Relaxed crystal structures

LiAlSe2 (Pna21), relaxed in r2SCAN:
{"group": "Pna2_1", "cell": {"a": 6.855, "b": 8.284, "c": 6.563}, "sites": [["Li", "4a", 0.0865, 0.1221, 0], ["Al", "4a", 0.0733, 0.626, 0.0037], ["Se", "4a", 0.0644, 0.616, 0.3692], ["Se", "4a", 0.0943, 0.1369, 0.39]]}

BaAl4Se7 (Pc), relaxed in r2SCAN:
{"group": "Pc", "cell": {"a": 7.696, "b": 6.575, "c": 14.841, "beta": 121.03}, "sites": [["Ba", "2a", 0, 0.1367, 0], ["Al", "2a", 0.0749, 0.353, 0.3187], ["Al", "2a", 0.3315, 0.128, 0.8228], ["Al", "2a", 0.5564, 0.3452, 0.3038], ["Al", "2a", 0.5653, 0.4805, 0.0434], ["Se", "2a", 0.0079, 0.007, 0.2722], ["Se", "2a", 0.2387, 0.4073, 0.5008], ["Se", "2a", 0.2412, 0.4701, 0.7405], ["Se", "2a", 0.467, 0.0203, 0.2262], ["Se", "2a", 0.5633, 0.1307, 0.0058], ["Se", "2a", 0.7457, 0.4753, 0.7371], ["Se", "2a", 0.7747, 0.3603, 0.4882]]}

Al2Se3 (Cc), relaxed in r2SCAN:
{"group": "Cc", "cell": {"a": 11.824, "b": 6.78, "c": 7.392, "beta": 121.09}, "sites": [["Al", "4a", 0, 0.0657, 0], ["Al", "4a", 0.1589, 0.4035, 0.4879], ["Se", "4a", 0.0292, 0.4139, 0.1035], ["Se", "4a", 0.2021, 0.0889, 0.6288], ["Se", "4a", 0.3628, 0.4112, 0.1152]]}
